Relaxed structures from a DFT study of an As dangling bond (backed by two Ga) near the interface of Al2O3 on As-terminated GaAs(001)

They can include metastable forms and reference structures, such as a clean host or a free molecule. Learned potentials proposed many of the starting structures, and made any amorphous part.

A reaction's end (Al56As56Ga48H5O78, charge +1), relaxed in r2SCAN:
243
Lattice="11.3358 0 0 0 11.3358 0 -0.0883 -0.3394 31.3893" pbc="T T T"
As 9.626 3.466 0.05
As 3.637 3.523 0.273
As 1.121 6.529 0.273
As 7.542 7.306 0.317
As 0.873 0.403 0.384
H 0.054 5.473 0.514
As 10.328 10.023 0.56
As 4.855 10.154 0.743
As 6.565 0.588 0.925
Ga 8.577 5.279 1.402
Ga 11.162 2.519 1.627
Ga 2.704 5.27 1.695
Ga 5.381 2.676 1.762
Ga 0.037 8.067 1.817
Ga 5.896 8.177 1.879
Ga 2.756 11.019 1.893
Ga 8.576 10.939 2.083
As 7.073 3.971 3.012
As 4.234 6.739 3.052
As 9.839 6.678 3.128
As 1.315 3.85 3.158
As 4.125 1.165 3.292
As 9.936 1.161 3.298
As 1.438 9.485 3.258
As 7.142 9.535 3.453
Ga 5.646 5.327 4.499
Ga 8.411 2.569 4.58
Ga 11.27 5.293 4.561
Ga 2.866 8.069 4.619
Ga -0.002 10.972 4.637
Ga 2.709 2.544 4.686
Ga 8.544 8.042 4.719
Ga 5.606 11.033 4.665
As 7.053 1.112 6.031
As 9.853 3.924 6.034
As 4.221 3.951 6.004
As 1.392 6.681 6.005
As 7.022 6.682 6.05
As 4.212 9.558 6.04
As 1.369 1.057 6.084
As 9.93 9.548 6.06
Ga 5.62 2.517 7.421
Ga 0.012 8.125 7.435
Ga 5.636 8.15 7.447
Ga 8.476 10.987 7.437
Ga 11.264 2.482 7.45
Ga 2.804 5.318 7.461
Ga 8.447 5.302 7.472
Ga 2.803 10.975 7.471
As 9.891 6.737 8.845
As 4.232 1.085 8.852
As 9.876 1.063 8.888
As 1.37 3.888 8.869
As 7.031 3.887 8.877
As 4.212 6.752 8.881
As 1.391 9.539 8.872
As 7.053 9.569 8.866
Ga 2.81 2.482 10.276
Ga 8.447 2.481 10.291
Ga 5.632 5.324 10.27
Ga 11.279 5.316 10.269
Ga 8.474 8.135 10.268
Ga 2.792 8.153 10.309
Ga 11.304 10.949 10.27
Ga 5.646 11.013 10.274
As 1.414 1.019 11.667
As 7.065 1.066 11.732
As 4.218 3.933 11.697
As 9.823 3.947 11.701
As 1.367 6.706 11.709
As 7.078 6.693 11.704
As 9.866 9.547 11.699
As 4.209 9.608 11.69
Ga 11.283 2.467 12.947
Ga 5.641 8.153 13.004
Ga 5.674 2.558 13.093
Ga 2.786 5.311 13.145
Ga 11.244 8.089 13.093
Ga 8.483 10.963 13.146
Ga 2.835 11.009 13.179
Ga 8.423 5.303 13.253
As 9.932 1.127 14.443
As 1.339 3.778 14.419
As 4.297 1.191 14.534
As 4.261 6.814 14.492
As 1.318 9.509 14.487
As 7 9.498 14.5
As 6.999 3.858 14.717
As 9.887 6.738 14.663
Ga 0.072 11.109 15.844
Ga 11.2 5.035 15.896
Ga 2.812 8.204 15.909
Ga 5.735 11.06 15.888
Ga 2.775 2.518 15.977
Ga 5.439 5.309 16.03
Ga 8.396 8.175 16.031
Ga 8.563 2.399 16.051
As 1.86 6.113 16.991
As 3.717 10.216 17.15
As 9.475 10.155 17.126
As 7.594 0.473 17.432
As 1.836 0.626 17.388
As 3.608 4.399 17.439
As 10.118 3.575 17.496
As 7.027 6.667 17.516
H 5.506 1.904 17.752
H 5.233 2.583 17.918
H 1.37 6.354 18.402
Al 8.71 5.207 18.595
Al 10.025 9.89 19.456
Al 4.263 10.282 19.504
O 9.759 6.118 19.681
Al 6.398 7.407 19.737
O 10.891 8.368 19.894
O 5.077 8.748 20.017
O 5.359 0.321 20.063
O 8.199 4.35 20.159
O 2.235 7.501 20.225
O 8.421 10.138 20.16
O 2.59 10.329 20.171
Al 7.278 0.12 20.348
O 2.746 1.992 20.265
Al 1.495 0.585 20.431
O 5.495 3.268 20.432
Al 1.198 9.09 20.379
O 0.078 10.677 20.382
O 5.132 6.274 20.457
O 8.246 1.612 20.56
Al 4.463 1.811 20.586
O 0.271 1.974 20.614
O 0.369 4.638 20.623
Al 3.943 7.571 20.706
Al 7.258 3.089 20.844
O 2.858 4.69 20.818
Al 1.564 5.915 20.797
O 7.759 7.752 20.792
Al 9.904 4.767 20.932
Al 9.606 7.43 20.904
Al 1.549 3.276 20.953
Al 4.606 4.716 21.155
Al 9.994 1.672 21.293
Al 7.885 9.223 21.901
O 9.697 3.277 22.072
O 9.633 8.899 22.141
O 7.216 10.914 22.148
O 9.751 6.07 22.169
O 1.064 9.06 22.153
O 1.786 0.626 22.291
O 4.418 1.705 22.351
O 3.764 7.731 22.439
Al 10.945 10.127 22.416
O 10.151 0.402 22.488
O 1.333 6.376 22.511
O 7.022 2.914 22.613
O 1.493 3.449 22.893
O 4.866 4.547 22.866
O 4.181 10.257 22.908
Al 3.422 0.393 23.031
Al 2.073 7.923 23.023
O 6.688 8.514 23.172
Al 4.945 8.814 23.272
Al 8.585 3.068 23.439
Al 5.461 2.607 23.466
Al 1.359 1.805 23.587
Al 1.321 5.067 23.713
Al 7.526 0.227 23.779
Al 9.547 5.948 23.9
O 8.655 1.549 24.244
O 11.228 10.347 24.202
O 6.025 0.948 24.378
O 8.504 4.523 24.375
O 2.758 1.132 24.504
O 8.761 7.404 24.457
Al 10.062 0.414 24.568
O -0.023 1.808 24.622
Al 4.61 5.066 24.603
O 11.109 5.381 24.648
O 2.77 5.618 24.595
O 8.675 10.41 24.568
O 2.068 8.503 24.673
Al 6.741 7.667 24.833
O 4.93 8.244 24.94
O 4.944 3.324 24.957
O 6.294 5.936 25.033
Al 9.121 8.885 25.364
Al 0.79 9.528 25.421
Al 3.493 9.009 25.821
Al 7.512 4.9 25.851
O 4.262 10.601 25.939
Al 5.622 0.371 26.014
Al 2.869 0.555 26.198
O 7.571 8.52 26.274
O 10.737 8.753 26.301
Al -0.008 1.995 26.412
Al 2.741 6.036 26.391
O 1.927 10.353 26.414
O 10.315 0.514 26.507
O 4.161 5.047 26.495
Al 10.829 5.131 26.488
O 9 5.639 26.616
Al 4.736 3.391 26.737
O 4.469 1.518 26.848
O 1.722 1.884 26.821
O 7.005 0.058 26.934
O 10.615 3.478 26.959
O 6.565 3.832 26.964
O 1.144 5.618 26.967
O 3.173 7.687 26.973
Al 7.708 8.401 28.003
Al 11.12 8.682 28.125
Al 10.336 0.315 28.282
O 3.759 3.156 28.429
Al 8.843 5.665 28.398
O 7.421 6.734 28.496
Al 1.744 2.372 28.57
O 9.406 8.601 28.625
Al 6.951 0.138 28.654
O 11.21 1.778 28.71
Al 6.826 3.572 28.741
O 10.558 5.521 28.675
O 1.05 7.623 28.692
O 0.199 10.342 28.67
Al 4.452 1.399 28.76
Al 2.97 7.711 28.771
O 8.496 4.025 28.877
Al 1.054 5.743 28.914
O 5.148 -0.239 28.993
O 6.245 1.932 28.995
O 8.81 0.013 29.12
O 2.667 0.892 29.07
Al 10.546 3.542 29.074
O 2.919 5.899 29.078
O 1.069 3.9 29.15
O 7.109 9.537 29.236
O 4.849 7.791 29.295
O 5.67 4.856 29.399
O 2.952 9.433 29.38
Al 3.912 4.492 29.641
Al 1.758 10.747 29.561
Al 6.109 6.567 29.749
Al 4.768 9.549 29.743
Al 8.803 9.728 29.969
H 6.853 0.416 30.858

A reaction's end (Al56As56Ga48H5O78, charge +1), relaxed in r2SCAN:
243
Lattice="11.3358 0 0 0 11.3358 0 -0.0883 -0.3394 31.3893" pbc="T T T"
As 9.629 3.458 0.039
As 3.637 3.509 0.265
As 1.119 6.516 0.266
As 7.548 7.303 0.309
As 0.876 0.399 0.377
H 0.054 5.459 0.509
As 10.331 10.018 0.552
As 4.86 10.148 0.737
As 6.57 0.581 0.919
Ga 8.581 5.27 1.396
Ga 11.165 2.511 1.62
Ga 2.706 5.258 1.69
Ga 5.384 2.666 1.757
Ga 0.039 8.059 1.808
Ga 5.901 8.17 1.875
Ga 2.76 11.011 1.886
Ga 8.581 10.931 2.081
As 7.078 3.961 3.004
As 4.24 6.727 3.044
As 9.845 6.666 3.121
As 1.319 3.838 3.154
As 1.444 9.473 3.247
As 4.129 1.154 3.287
As 9.942 1.153 3.294
As 7.148 9.526 3.451
Ga 5.652 5.315 4.494
Ga 8.415 2.559 4.577
Ga 11.275 5.282 4.56
Ga 2.871 8.057 4.613
Ga 0.006 10.959 4.63
Ga 2.715 2.531 4.683
Ga 8.551 8.029 4.715
Ga 5.609 11.024 4.664
As 7.057 1.103 6.03
As 4.231 3.937 5.998
As 9.859 3.911 6.032
As 1.4 6.668 6.002
As 7.031 6.667 6.044
As 4.217 9.543 6.037
As 1.377 1.039 6.079
As 9.943 9.532 6.053
Ga 5.625 2.507 7.428
Ga 11.27 2.462 7.445
Ga 0.021 8.109 7.438
Ga 5.644 8.135 7.442
Ga 8.485 10.972 7.425
Ga 2.814 5.301 7.456
Ga 8.454 5.288 7.474
Ga 2.808 10.957 7.473
As 9.9 6.721 8.849
As 9.882 1.042 8.88
As 4.238 1.065 8.853
As 1.382 3.866 8.857
As 7.04 3.877 8.886
As 4.224 6.732 8.876
As 1.399 9.522 8.881
As 7.068 9.553 8.851
Ga 2.809 2.458 10.277
Ga 8.459 2.458 10.289
Ga 5.644 5.32 10.285
Ga 11.293 5.287 10.26
Ga 2.811 8.128 10.309
Ga 8.482 8.126 10.267
Ga 11.3 10.927 10.276
Ga 5.668 10.995 10.263
As 1.398 1.005 11.671
As 7.082 1.042 11.734
As 4.23 3.904 11.691
As 9.841 3.915 11.696
As 1.38 6.674 11.695
As 7.088 6.704 11.721
As 9.858 9.534 11.715
As 4.247 9.582 11.675
Ga 11.26 2.43 12.989
Ga 5.69 2.531 13.09
Ga 2.796 5.274 13.134
Ga 11.246 8.05 13.074
Ga 5.682 8.183 13.056
Ga 2.849 10.975 13.126
Ga 8.454 5.293 13.227
Ga 8.479 10.953 13.186
As 1.356 3.743 14.429
As 1.367 9.461 14.412
As 9.948 1.065 14.517
As 4.281 1.162 14.499
As 4.29 6.766 14.47
As 7.043 9.502 14.602
As 7.021 3.858 14.693
As 9.909 6.691 14.651
Ga 2.79 8.107 15.844
Ga 11.232 5.015 15.901
Ga 0.116 10.954 15.852
Ga 5.649 11.05 15.905
Ga 2.797 2.473 15.977
Ga 8.609 2.474 16.045
Ga 5.474 5.291 16.028
Ga 8.537 8.176 16.096
As 1.914 6.035 17.015
As 3.64 10.126 17.075
As 9.624 10.075 17.113
As 1.837 0.586 17.366
As 3.691 4.317 17.443
As 10.132 3.598 17.534
As 7.032 6.688 17.504
As 7.147 0.887 17.584
H 6.066 1.998 17.857
H 1.453 6.317 18.431
Al 8.685 5.229 18.599
H 5.428 0.676 18.951
Al 10.188 9.788 19.351
Al 4.091 10.168 19.397
O 9.707 6.147 19.699
Al 6.397 7.425 19.719
O 4.965 0.427 19.8
O 10.974 8.291 19.995
O 5.043 8.764 20.005
O 8.622 10.066 20.109
Al 7.657 0.122 20.222
O 8.173 4.364 20.167
O 2.541 10.32 20.193
O 2.634 2.068 20.251
O 2.267 7.516 20.26
Al 1.446 0.598 20.425
O 5.465 3.286 20.411
O 0.088 10.65 20.418
O 8.369 1.682 20.55
O 5.148 6.293 20.476
Al 1.22 9.074 20.453
Al 4.316 1.937 20.57
O 0.24 1.996 20.621
O 0.34 4.68 20.627
Al 7.24 3.084 20.812
O 2.843 4.722 20.83
Al 1.546 5.95 20.799
Al 3.96 7.575 20.753
O 7.732 7.782 20.806
Al 9.87 4.798 20.943
Al 9.6 7.449 20.935
Al 1.489 3.317 20.963
Al 4.596 4.747 21.151
Al 10.024 1.725 21.357
Al 7.888 9.223 21.909
O 7.264 10.955 22.001
O 9.71 3.327 22.116
O 9.722 6.088 22.188
O 9.622 8.891 22.194
O 1.082 9.074 22.218
O 1.774 0.646 22.282
O 4.398 1.706 22.307
Al 10.935 10.128 22.415
O 10.15 0.414 22.505
O 1.315 6.388 22.522
O 3.774 7.73 22.483
O 7.012 2.899 22.576
O 1.468 3.466 22.898
O 4.858 4.533 22.857
O 4.194 10.28 22.852
Al 3.406 0.397 23.011
Al 2.075 7.911 23.064
O 6.684 8.585 23.192
Al 4.938 8.848 23.293
Al 5.444 2.617 23.433
Al 8.557 3.096 23.438
Al 1.351 1.818 23.59
Al 7.522 0.246 23.692
Al 1.296 5.081 23.723
Al 9.522 5.961 23.917
O 8.634 1.564 24.216
O 11.206 10.353 24.213
O 6.012 0.931 24.318
O 8.464 4.542 24.376
O 2.76 1.143 24.488
O 8.727 7.415 24.468
O 8.643 10.426 24.521
Al 10.044 0.428 24.558
O -0.032 1.815 24.623
Al 4.602 5.067 24.599
O 2.76 5.632 24.587
O 11.086 5.395 24.66
O 2.064 8.506 24.705
Al 6.735 7.692 24.844
O 4.961 3.323 24.944
O 6.271 5.959 25.032
O 4.928 8.272 24.954
Al 9.109 8.914 25.347
Al 0.778 9.543 25.43
Al 3.484 9.022 25.841
Al 7.487 4.92 25.857
O 4.256 10.617 25.912
Al 5.625 0.38 25.976
Al 2.868 0.568 26.188
O 7.566 8.553 26.277
O 10.72 8.765 26.301
Al -0.02 1.997 26.417
Al 2.736 6.042 26.391
O 1.926 10.368 26.417
O 10.294 0.517 26.496
O 4.147 5.038 26.479
Al 10.816 5.143 26.506
O 8.981 5.647 26.614
Al 4.733 3.389 26.728
O 4.47 1.524 26.829
O 1.719 1.897 26.804
O 6.998 0.082 26.917
O 10.599 3.483 26.958
O 6.552 3.842 26.965
O 1.142 5.619 26.963
O 3.178 7.688 26.982
Al 7.704 8.405 28.002
Al 11.109 8.679 28.126
Al 10.327 0.311 28.272
O 3.751 3.155 28.419
Al 8.83 5.672 28.397
O 7.405 6.739 28.486
Al 6.944 0.142 28.638
Al 1.748 2.378 28.555
O 10.553 5.529 28.648
O 9.398 8.597 28.631
Al 4.448 1.399 28.748
O 11.209 1.775 28.683
Al 6.817 3.576 28.741
O 1.045 7.624 28.69
O 0.193 10.341 28.661
Al 2.967 7.71 28.777
O 8.486 4.033 28.877
Al 1.05 5.744 28.913
O 5.142 -0.239 28.978
O 2.663 0.891 29.049
O 6.238 1.934 28.988
O 8.802 0.012 29.11
Al 10.539 3.537 29.06
O 1.06 3.899 29.139
O 2.916 5.896 29.074
O 7.1 9.541 29.229
O 4.842 7.79 29.3
O 5.662 4.858 29.398
O 2.949 9.435 29.374
Al 3.906 4.488 29.64
Al 1.753 10.748 29.55
Al 6.103 6.568 29.75
Al 4.768 9.551 29.739
Al 8.792 9.731 29.97
H 6.855 0.41 30.851

A reaction's end (Al56As56Ga48H5O78, charge +1), relaxed in r2SCAN:
243
Lattice="11.3358 0 0 0 11.3358 0 -0.0883 -0.3394 31.3893" pbc="T T T"
As 9.629 3.461 0.044
As 3.645 3.51 0.265
As 1.126 6.518 0.267
As 7.552 7.307 0.302
As 0.879 0.397 0.38
H 0.062 5.461 0.514
As 10.334 10.015 0.549
As 4.865 10.148 0.737
As 6.577 0.579 0.919
Ga 8.589 5.277 1.401
Ga 11.172 2.513 1.623
Ga 2.715 5.26 1.693
Ga 5.395 2.668 1.758
Ga 0.049 8.061 1.813
Ga 5.91 8.173 1.877
Ga 2.768 11.012 1.889
Ga 8.591 10.931 2.083
As 7.091 3.962 3.007
As 4.253 6.727 3.048
As 9.857 6.669 3.125
As 1.331 3.838 3.157
As 4.141 1.155 3.288
As 9.954 1.152 3.297
As 1.457 9.474 3.252
As 7.16 9.527 3.453
Ga 5.669 5.317 4.501
Ga 8.432 2.562 4.583
Ga 11.291 5.284 4.566
Ga 2.887 8.059 4.62
Ga 0.022 10.961 4.636
Ga 2.732 2.533 4.688
Ga 8.566 8.033 4.721
Ga 5.625 11.027 4.669
As 7.076 1.104 6.035
As 4.252 3.935 6.004
As 9.879 3.911 6.039
As 1.42 6.668 6.009
As 4.237 9.544 6.043
As 1.397 1.04 6.085
As 7.051 6.668 6.052
As 9.961 9.533 6.061
Ga 5.649 2.509 7.44
Ga 0.043 8.111 7.446
Ga 8.506 10.976 7.434
Ga 11.293 2.464 7.454
Ga 2.839 5.301 7.463
Ga 8.479 5.292 7.483
Ga 5.669 8.139 7.452
Ga 2.831 10.958 7.483
As 9.906 1.042 8.889
As 4.264 1.065 8.865
As 1.41 3.865 8.865
As 7.07 3.879 8.897
As 4.252 6.731 8.882
As 9.926 6.722 8.86
As 1.424 9.521 8.888
As 7.095 9.554 8.864
Ga 2.836 2.457 10.291
Ga 8.492 2.463 10.304
Ga -0.009 5.289 10.271
Ga 5.679 5.326 10.296
Ga 2.837 8.125 10.316
Ga 8.515 8.131 10.284
Ga -0.011 10.927 10.286
Ga 5.695 10.995 10.279
As 1.424 1 11.682
As 7.115 1.042 11.742
As 4.259 3.913 11.696
As 9.889 3.916 11.71
As 1.411 6.676 11.713
As 7.125 6.708 11.736
As 9.9 9.531 11.737
As 4.271 9.574 11.684
Ga 11.298 2.424 13.014
Ga 5.722 2.541 13.089
Ga 11.292 8.052 13.111
Ga 5.712 8.185 13.07
Ga 2.862 10.955 13.136
Ga 2.832 5.28 13.151
Ga 8.512 5.304 13.236
Ga 8.52 10.958 13.199
As 4.305 1.142 14.466
As 9.984 1.069 14.537
As 1.41 3.738 14.456
As 4.315 6.774 14.501
As 1.41 9.444 14.479
As 7.067 9.516 14.603
As 7.094 3.855 14.666
As 9.965 6.695 14.696
Ga -0.037 4.997 15.947
Ga 2.871 8.129 15.946
Ga 0.131 10.947 15.891
Ga 5.691 11.096 15.898
Ga 2.837 2.408 15.97
Ga 5.579 5.297 15.982
Ga 8.582 2.413 16.08
Ga 8.569 8.214 16.103
As 2.041 5.964 17.099
As 9.586 10.141 17.137
As 3.719 10.177 17.146
As 1.866 0.582 17.394
As 3.874 4.213 17.404
As 7.075 0.989 17.546
As 10.14 3.583 17.535
As 7.052 6.713 17.496
H 5.967 2.088 17.723
Al 8.71 5.246 18.55
H 1.553 6.123 18.531
H 5.182 3.587 19.288
Al 10.032 9.842 19.405
Al 4.227 10.274 19.482
O 9.723 6.136 19.686
Al 6.384 7.417 19.715
O 10.892 8.338 19.974
O 5.07 8.764 20.015
O 5.285 0.316 20.074
O 8.137 4.381 20.104
O 8.403 10.121 20.111
Al 7.267 0.117 20.243
O 2.216 7.534 20.237
O 2.571 10.336 20.182
O 2.687 2.025 20.25
O 5.4 3.317 20.269
Al 1.451 0.586 20.403
O 5.088 6.294 20.448
Al 1.175 9.103 20.399
O 0.05 10.672 20.394
O 8.265 1.589 20.525
Al 4.364 1.748 20.578
O 0.237 1.981 20.611
O 0.323 4.651 20.63
Al 3.918 7.618 20.704
Al 7.332 3.065 20.802
O 2.801 4.716 20.807
Al 1.501 5.953 20.768
O 7.724 7.748 20.799
Al 9.861 4.784 20.907
Al 9.575 7.437 20.926
Al 1.49 3.292 20.956
Al 4.502 4.82 21.217
Al 9.976 1.654 21.28
Al 7.852 9.246 21.862
O 9.613 3.277 22.019
O 7.19 10.938 22.09
O 9.707 6.061 22.171
O 9.586 8.911 22.157
O 1.051 9.083 22.176
O 1.767 0.651 22.276
O 4.387 1.744 22.326
O 3.747 7.744 22.441
Al 10.91 10.127 22.409
O 10.13 0.41 22.495
O 6.954 2.919 22.531
O 1.303 6.389 22.502
O 1.456 3.463 22.888
O 4.842 4.554 22.868
O 4.167 10.283 22.9
Al 3.39 0.408 23.022
Al 2.05 7.929 23.026
O 6.665 8.549 23.169
Al 4.924 8.837 23.273
Al 8.524 3.079 23.404
Al 5.44 2.585 23.475
Al 1.328 1.817 23.581
Al 7.496 0.219 23.733
Al 1.286 5.085 23.709
Al 9.51 5.949 23.903
O 8.604 1.561 24.201
O 11.19 10.35 24.202
O 5.997 0.952 24.35
O 8.45 4.522 24.352
O 2.74 1.155 24.492
O 8.728 7.409 24.455
Al 10.026 0.426 24.553
O -0.056 1.817 24.613
Al 4.59 5.079 24.617
O 11.074 5.386 24.647
O 2.747 5.627 24.584
O 8.638 10.425 24.554
O 2.045 8.504 24.677
Al 6.722 7.684 24.825
O 4.907 8.258 24.936
O 4.947 3.335 24.953
O 6.266 5.951 25.026
Al 9.099 8.9 25.348
Al 0.763 9.536 25.415
Al 7.48 4.907 25.846
Al 3.468 9.021 25.82
O 4.243 10.614 25.923
Al 5.604 0.38 26.002
Al 2.85 0.567 26.189
O 7.551 8.538 26.266
O 10.712 8.757 26.295
Al -0.036 1.998 26.408
Al 2.719 6.046 26.387
O 1.91 10.365 26.397
O 10.281 0.521 26.494
O 4.136 5.049 26.484
Al 10.806 5.139 26.497
O 8.97 5.636 26.599
Al 4.718 3.395 26.739
O 4.452 1.528 26.835
O 1.7 1.894 26.805
O 6.987 0.076 26.923
O 10.588 3.482 26.952
O 6.543 3.841 26.964
O 1.127 5.621 26.956
O 3.158 7.694 26.97
Al 7.691 8.406 27.994
Al 11.1 8.682 28.121
Al 10.315 0.311 28.271
O 3.743 3.162 28.42
Al 8.82 5.671 28.386
O 7.398 6.739 28.479
Al 6.934 0.142 28.646
Al 1.723 2.375 28.557
O 10.54 5.532 28.64
O 9.387 8.6 28.62
O 11.192 1.777 28.689
Al 6.809 3.577 28.742
O 1.035 7.625 28.686
O 0.185 10.343 28.655
Al 4.435 1.404 28.757
Al 2.957 7.713 28.769
O 8.48 4.032 28.873
Al 1.038 5.746 28.909
O 5.131 -0.234 28.983
O 2.649 0.894 29.048
O 6.228 1.936 28.988
O 8.792 0.008 29.112
Al 10.524 3.54 29.065
O 1.046 3.902 29.136
O 2.905 5.899 29.064
O 7.087 9.539 29.225
O 4.834 7.79 29.293
O 5.655 4.862 29.395
O 2.942 9.437 29.371
Al 3.898 4.494 29.64
Al 1.744 10.748 29.553
Al 6.098 6.571 29.746
Al 4.761 9.551 29.737
Al 8.782 9.723 29.971
H 6.861 0.41 30.849

A reaction's end (Al56As56Ga48H5O78, charge +1), relaxed in r2SCAN:
243
Lattice="11.3358 0 0 0 11.3358 0 -0.0883 -0.3394 31.3893" pbc="T T T"
As 9.633 3.469 0.052
As 3.645 3.526 0.274
As 1.129 6.532 0.275
As 7.55 7.309 0.318
As 0.88 0.406 0.386
H 0.062 5.476 0.515
As 10.335 10.025 0.561
As 4.863 10.157 0.744
As 6.573 0.59 0.926
Ga 8.585 5.282 1.404
Ga 11.17 2.522 1.629
Ga 2.711 5.273 1.697
Ga 5.388 2.679 1.763
Ga 0.044 8.07 1.818
Ga 5.903 8.18 1.88
Ga 2.764 11.022 1.894
Ga 8.584 10.942 2.085
As 7.081 3.974 3.013
As 4.242 6.741 3.053
As 9.847 6.681 3.129
As 1.323 3.853 3.159
As 4.132 1.167 3.293
As 9.944 1.164 3.3
As 1.446 9.488 3.259
As 7.15 9.538 3.455
Ga 5.654 5.33 4.5
Ga 8.419 2.572 4.581
Ga 11.278 5.296 4.563
Ga 2.874 8.072 4.62
Ga 0.006 10.975 4.638
Ga 2.717 2.547 4.687
Ga 8.552 8.045 4.72
Ga 5.613 11.036 4.666
As 7.061 1.114 6.032
As 9.861 3.927 6.036
As 4.229 3.954 6.005
As 1.4 6.684 6.007
As 4.22 9.561 6.042
As 1.377 1.06 6.085
As 7.03 6.685 6.051
As 9.938 9.551 6.061
Ga 5.627 2.52 7.422
Ga 0.02 8.127 7.436
Ga 5.644 8.153 7.449
Ga 8.483 10.99 7.438
Ga 11.271 2.485 7.452
Ga 2.812 5.321 7.462
Ga 8.455 5.304 7.473
Ga 2.811 10.977 7.473
As 9.899 6.74 8.847
As 4.24 1.087 8.853
As 9.883 1.066 8.889
As 1.378 3.891 8.87
As 7.039 3.89 8.879
As 4.219 6.755 8.883
As 1.399 9.542 8.873
As 7.061 9.571 8.867
Ga 2.818 2.484 10.277
Ga 8.455 2.483 10.292
Ga 5.64 5.326 10.271
Ga 11.287 5.319 10.27
Ga 8.482 8.137 10.269
Ga 2.8 8.155 10.31
Ga -0.024 10.952 10.271
Ga 5.654 11.016 10.275
As 1.422 1.022 11.669
As 7.073 1.069 11.733
As 4.226 3.936 11.698
As 9.831 3.949 11.703
As 1.375 6.709 11.71
As 7.086 6.696 11.706
As 4.217 9.611 11.692
As 9.874 9.55 11.701
Ga 11.291 2.47 12.949
Ga 5.648 8.156 13.005
Ga 5.682 2.56 13.094
Ga 2.794 5.313 13.146
Ga 11.252 8.092 13.095
Ga 8.491 10.966 13.147
Ga 2.843 11.012 13.181
Ga 8.431 5.306 13.255
As 9.94 1.129 14.444
As 1.347 3.78 14.421
As 4.305 1.193 14.535
As 4.269 6.816 14.493
As 1.326 9.512 14.489
As 7.008 9.501 14.501
As 7.007 3.861 14.718
As 9.895 6.74 14.664
Ga 0.08 11.111 15.846
Ga 11.208 5.038 15.898
Ga 2.82 8.206 15.911
Ga 5.743 11.062 15.89
Ga 2.783 2.52 15.978
Ga 5.446 5.312 16.031
Ga 8.404 8.177 16.032
Ga 8.571 2.402 16.052
As 1.868 6.115 16.993
As 9.482 10.157 17.127
As 3.724 10.218 17.151
As 7.602 0.475 17.434
As 1.844 0.628 17.389
As 3.616 4.402 17.44
As 10.126 3.578 17.497
As 7.034 6.669 17.517
H 5.519 1.916 17.743
H 5.255 2.596 17.92
H 1.377 6.356 18.404
Al 8.717 5.21 18.596
Al 10.033 9.893 19.457
Al 4.27 10.285 19.505
O 9.766 6.121 19.683
Al 6.406 7.41 19.738
O 10.899 8.37 19.895
O 5.085 8.751 20.018
O 5.367 0.324 20.064
O 8.206 4.353 20.16
O 2.242 7.504 20.226
O 8.429 10.141 20.162
O 2.598 10.332 20.173
Al 7.286 0.123 20.349
O 2.753 1.995 20.266
Al 1.502 0.588 20.432
O 5.502 3.271 20.433
Al 1.205 9.093 20.381
O 0.086 10.68 20.383
O 5.139 6.277 20.458
O 8.254 1.615 20.561
Al 4.471 1.813 20.587
O 0.278 1.977 20.615
O 0.377 4.641 20.624
Al 3.95 7.574 20.707
Al 7.266 3.092 20.845
O 2.866 4.693 20.819
Al 1.571 5.918 20.798
O 7.767 7.755 20.793
Al 9.911 4.77 20.933
Al 9.614 7.433 20.905
Al 1.556 3.279 20.954
Al 4.614 4.719 21.156
Al 10.001 1.675 21.294
Al 7.893 9.226 21.902
O 9.704 3.279 22.073
O 9.64 8.902 22.142
O 7.223 10.917 22.148
O 9.758 6.073 22.17
O 1.072 9.063 22.154
O 1.794 0.628 22.292
O 4.425 1.707 22.352
O 3.772 7.734 22.441
Al 10.952 10.13 22.417
O 10.159 0.405 22.489
O 1.341 6.379 22.512
O 7.03 2.917 22.614
O 1.5 3.452 22.894
O 4.873 4.55 22.867
O 4.189 10.26 22.909
Al 3.429 0.396 23.032
Al 2.08 7.926 23.024
O 6.695 8.517 23.173
Al 4.953 8.817 23.273
Al 8.593 3.071 23.441
Al 5.468 2.609 23.468
Al 1.367 1.808 23.588
Al 1.329 5.07 23.714
Al 7.534 0.23 23.78
Al 9.554 5.951 23.901
O 8.662 1.552 24.245
O 11.236 10.35 24.203
O 6.032 0.95 24.379
O 8.512 4.526 24.376
O 2.765 1.135 24.505
O 8.768 7.407 24.459
Al 10.07 0.417 24.569
O -0.016 1.811 24.623
Al 4.618 5.069 24.605
O 11.116 5.384 24.649
O 2.777 5.621 24.596
O 8.682 10.413 24.569
O 2.076 8.506 24.674
Al 6.749 7.67 24.834
O 4.937 8.246 24.941
O 4.951 3.326 24.959
O 6.302 5.939 25.034
Al 9.129 8.888 25.366
Al 0.797 9.531 25.422
Al 3.501 9.011 25.822
Al 7.52 4.903 25.853
O 4.27 10.603 25.94
Al 5.629 0.374 26.015
Al 2.876 0.557 26.199
O 7.579 8.523 26.275
O 10.744 8.756 26.302
Al -0.001 1.997 26.413
Al 2.748 6.038 26.393
O 1.935 10.356 26.415
O 10.322 0.517 26.508
O 4.168 5.05 26.496
Al 10.837 5.134 26.488
O 9.008 5.642 26.617
Al 4.743 3.393 26.738
O 4.476 1.521 26.849
O 1.73 1.887 26.822
O 7.012 0.061 26.936
O 10.623 3.481 26.96
O 6.573 3.835 26.965
O 1.151 5.621 26.969
O 3.18 7.69 26.974
Al 7.715 8.404 28.005
Al 11.127 8.685 28.126
Al 10.343 0.318 28.284
O 3.767 3.159 28.43
Al 8.85 5.668 28.4
O 7.428 6.737 28.497
Al 1.752 2.375 28.571
O 9.414 8.604 28.626
Al 6.958 0.141 28.655
O 11.218 1.781 28.711
Al 6.833 3.575 28.742
O 10.566 5.524 28.677
O 1.057 7.626 28.693
O 0.207 10.345 28.671
Al 4.459 1.402 28.761
Al 2.977 7.714 28.772
O 8.503 4.028 28.878
Al 1.061 5.746 28.915
O 5.155 -0.236 28.994
O 6.252 1.934 28.997
O 8.817 0.016 29.121
O 2.675 0.895 29.071
Al 10.554 3.545 29.076
O 2.927 5.902 29.079
O 1.077 3.903 29.152
O 7.117 9.54 29.237
O 4.857 7.794 29.296
O 5.677 4.859 29.4
O 2.959 9.436 29.381
Al 3.919 4.495 29.642
Al 1.765 10.75 29.562
Al 4.776 9.551 29.744
Al 6.116 6.569 29.75
Al 8.81 9.731 29.97
H 6.86 0.42 30.859
